Relaxed crystal structures

Hf2O (P42/mnm), relaxed in r2SCAN:
{"group": "P4_2/mnm", "cell": {"a": 5.33, "c": 3.259}, "sites": [["O", "2a", 0, 0, 0], ["Hf", "4f", 0.2886, 0.2886, 0]]}

Pd2B (P42/mnm), relaxed in r2SCAN:
{"group": "P4_2/mnm", "cell": {"a": 4.967, "c": 3.152}, "sites": [["B", "2a", 0, 0, 0], ["Pd", "4f", 0.3015, 0.3015, 0]]}

Ca2O (P42/mnm), relaxed in r2SCAN:
{"group": "P4_2/mnm", "cell": {"a": 6.006, "c": 3.451}, "sites": [["O", "2a", 0, 0, 0], ["Ca", "4f", 0.299, 0.299, 0]]}
